Relaxed structures: Pnma NdRhO3(001) on Pnma LaRhO3(001)

1 cell of NdRhO3(001) on 1 of LaRhO3(001), with [100] along [100]; the film is strained by +1.5% and −1.8% in the plane and +0.3% along its normal. The learned potential PET-MAD placed the film on the substrate, for up to three pairs of terminations. DFT then relaxed up to 6 Å on each side of the interface, with the rest of the substrate held and the rest of the film rigid, and the same atoms of each slab alone.

The interface (16 La, 18 Nd, 102 O and 34 Rh atoms), relaxed in r2SCAN+rVV10:
170
Lattice="5.7208 0 0 0 7.8813 0 0 0 60.48" pbc="T T F"
O 0.982 4.111 7.45
O 0.984 7.739 7.448
O 2.727 1.978 7.965
La 5.539 5.925 8.25
La 0.284 1.984 8.266
Rh 2.677 0.033 8.465
Rh 2.677 3.927 8.468
O 3.069 5.92 8.666
O 4.553 0.377 9.418
O 4.543 3.576 9.422
O 1.75 0.349 10.18
O 1.717 3.548 10.156
O 0.168 5.913 10.544
La 3.262 1.971 11.018
Rh 5.713 0.002 11.095
Rh 5.709 3.942 11.096
La 2.562 5.909 11.142
O 5.594 1.973 11.66
O 3.999 4.339 12.189
O 4.007 7.477 12.193
O 1.146 4.331 12.788
O 1.146 7.491 12.788
O 2.73 1.97 13.329
La 5.374 5.911 13.783
Rh 2.86 0 13.866
La 0.347 1.97 13.948
Rh 2.86 3.941 13.866
O 2.991 5.911 14.403
O 4.575 0.39 14.943
O 4.575 3.55 14.943
O 1.715 0.39 15.545
O 1.715 3.55 15.545
O 0.131 5.911 16.086
La 3.208 1.97 16.54
Rh 0 0 16.623
Rh 0 3.941 16.623
La 2.513 5.911 16.705
O 5.59 1.97 17.159
O 4.006 4.331 17.7
O 4.006 7.491 17.7
O 1.146 4.331 18.302
O 1.146 7.491 18.302
O 2.73 1.97 18.843
La 5.374 5.911 19.297
Rh 2.86 0 19.379
Rh 2.86 3.941 19.379
La 0.347 1.97 19.462
O 2.991 5.911 19.916
O 4.575 0.39 20.457
O 4.575 3.55 20.457
O 1.715 0.39 21.059
O 1.715 3.55 21.059
O 0.131 5.911 21.599
Rh 0 0 22.136
La 3.208 1.97 22.053
Rh 0 3.941 22.136
La 2.513 5.911 22.219
O 5.59 1.97 22.673
O 4.006 4.331 23.214
O 4.006 7.491 23.214
O 1.147 4.326 23.816
O 1.147 7.494 23.816
O 2.733 1.969 24.36
La 5.372 5.91 24.813
Rh 2.862 3.939 24.896
Rh 2.862 7.88 24.896
La 0.352 1.968 24.978
O 2.989 5.909 25.434
O 4.577 0.388 25.973
O 4.577 3.548 25.972
O 1.718 0.384 26.582
O 1.718 3.551 26.581
O 0.12 5.907 27.117
La 3.218 1.967 27.565
Rh 5.718 3.935 27.659
La 2.491 5.907 27.737
Rh 5.717 7.879 27.659
O 5.587 1.967 28.225
O 4.015 4.356 28.724
O 4.016 7.457 28.725
O 1.112 4.321 29.356
O 1.112 7.491 29.356
O 2.701 1.965 29.851
Nd 5.328 5.906 30.265
Rh 2.861 3.937 30.384
Rh 2.861 7.875 30.384
Nd 0.401 1.965 30.489
O 3.031 5.906 30.941
O 4.589 0.416 31.404
O 4.588 3.512 31.404
O 1.729 0.412 32.054
O 1.728 3.516 32.052
O 0.159 5.905 32.516
Nd 3.264 1.965 32.956
Rh 5.716 3.931 33.075
Rh 5.716 7.879 33.076
Nd 2.447 5.905 33.189
O 5.554 1.964 33.654
O 3.974 4.342 34.073
O 3.974 7.468 34.073
O 1.129 4.345 34.744
O 1.129 7.464 34.744
O 2.698 1.965 35.211
Nd 5.313 5.904 35.63
Rh 2.861 3.936 35.761
Rh 2.862 7.874 35.761
Nd 0.413 1.964 35.892
O 3.027 5.905 36.312
O 4.634 0.316 36.731
O 4.629 3.61 36.736
O 1.775 0.317 37.469
O 1.765 3.604 37.462
O 0.167 5.905 37.89
Nd 3.273 1.965 38.308
Rh 0.002 3.933 38.44
Rh 0.001 7.877 38.439
Nd 2.452 5.905 38.57
O 5.558 1.964 38.99
O 3.953 4.259 39.412
O 3.954 7.55 39.413
O 1.091 4.258 40.147
O 1.096 7.548 40.142
O 2.698 1.965 40.568
Nd 5.313 5.904 40.987
Rh 2.861 3.936 41.117
Rh 2.862 7.874 41.117
Nd 0.413 1.964 41.249
O 3.027 5.905 41.668
O 4.634 0.316 42.087
O 4.629 3.61 42.093
O 1.775 0.317 42.826
O 1.765 3.604 42.819
O 0.167 5.905 43.247
Nd 3.273 1.965 43.665
Rh 0.002 3.933 43.796
Rh 0.001 7.877 43.795
Nd 2.452 5.905 43.927
O 5.558 1.964 44.347
O 3.953 4.259 44.769
O 3.954 7.55 44.769
O 1.091 4.258 45.503
O 1.096 7.548 45.499
O 2.698 1.965 45.924
Nd 5.313 5.904 46.344
Rh 2.861 3.936 46.474
Rh 2.862 7.874 46.474
Nd 0.413 1.964 46.606
O 3.027 5.905 47.025
O 4.634 0.316 47.444
O 4.629 3.61 47.45
O 1.774 0.37 48.18
O 1.768 3.558 48.177
O 0.14 5.905 48.638
Nd 3.192 1.965 49.18
Rh 0.022 3.943 49.207
Rh 0.022 7.866 49.206
Nd 2.448 5.905 49.331
O 5.564 1.965 49.742
O 3.994 4.3 50.13
O 4.002 7.498 50.134
O 1.15 4.291 50.912
O 1.154 7.513 50.91
O 2.649 1.964 51.617
Rh 3.032 3.956 51.834
Rh 3.033 7.855 51.834
Nd 0.177 1.969 52.046
Nd 5.419 5.906 52.061
O 2.989 5.906 52.333
O 4.723 0.16 52.862
O 4.72 3.774 52.861

The strained slab of Pnma NdRhO3(001) alone (18 Nd, 54 O and 18 Rh atoms), relaxed in r2SCAN+rVV10:
90
Lattice="5.7208 0 0 0 7.8813 0 0 0 38.4" pbc="T T F"
O 0.88 4.28 7.611
O 0.908 7.866 7.574
O 2.639 2.091 8.002
Nd 0.262 2.125 8.364
Nd 5.455 6.084 8.38
Rh 2.629 0.165 8.559
Rh 2.605 4.036 8.621
O 3.056 6.015 8.824
O 4.538 0.502 9.506
O 4.456 3.579 9.546
O 1.584 3.351 10.159
O 1.811 0.257 10.336
O 0.181 5.913 10.599
Nd 3.28 1.973 11.041
Rh 5.709 0.029 11.159
Rh 5.679 3.935 11.164
Nd 2.494 5.92 11.237
O 5.54 1.979 11.778
O 3.967 4.356 12.185
O 3.995 7.454 12.189
O 1.156 4.367 12.806
O 1.132 7.454 12.835
O 2.704 1.964 13.313
Nd 5.319 5.903 13.733
Rh 2.867 3.935 13.863
Rh 2.868 7.873 13.863
Nd 0.419 1.963 13.995
O 3.033 5.904 14.414
O 4.64 0.316 14.833
O 4.635 3.609 14.839
O 1.781 0.317 15.572
O 1.771 3.604 15.565
O 0.173 5.904 15.993
Nd 3.279 1.964 16.411
Rh 0.008 3.932 16.542
Rh 0.006 7.877 16.541
Nd 2.458 5.904 16.672
O 5.564 1.964 17.093
O 3.959 4.259 17.515
O 3.959 7.55 17.515
O 1.097 4.258 18.249
O 1.102 7.548 18.245
O 2.704 1.964 18.67
Nd 5.319 5.903 19.09
Rh 2.867 3.935 19.22
Rh 2.868 7.873 19.22
Nd 0.419 1.963 19.352
O 3.033 5.904 19.771
O 4.64 0.316 20.19
O 4.635 3.609 20.195
O 1.781 0.317 20.929
O 1.771 3.604 20.921
O 0.173 5.904 21.349
Nd 3.279 1.964 21.768
Rh 0.008 3.932 21.899
Rh 0.006 7.877 21.898
Nd 2.458 5.904 22.029
O 5.564 1.964 22.45
O 3.959 4.259 22.871
O 3.959 7.55 22.872
O 1.097 4.258 23.606
O 1.102 7.548 23.602
O 2.704 1.964 24.027
Nd 5.319 5.903 24.446
Rh 2.867 3.935 24.576
Rh 2.868 7.873 24.576
Nd 0.419 1.963 24.708
O 3.033 5.904 25.128
O 4.64 0.316 25.547
O 4.635 3.609 25.552
O 1.78 0.369 26.282
O 1.774 3.557 26.279
O 0.146 5.904 26.741
Nd 3.198 1.964 27.282
Rh 0.028 3.942 27.309
Rh 0.028 7.866 27.308
Nd 2.454 5.904 27.434
O 5.57 1.964 27.844
O 4 4.299 28.233
O 4.008 7.497 28.237
O 1.156 4.291 29.014
O 1.16 7.513 29.012
O 2.655 1.964 29.719
Rh 3.038 3.955 29.936
Rh 3.039 7.854 29.937
Nd 0.183 1.968 30.148
Nd 5.425 5.906 30.164
O 2.995 5.905 30.436
O 4.729 0.16 30.964
O 4.726 3.773 30.964
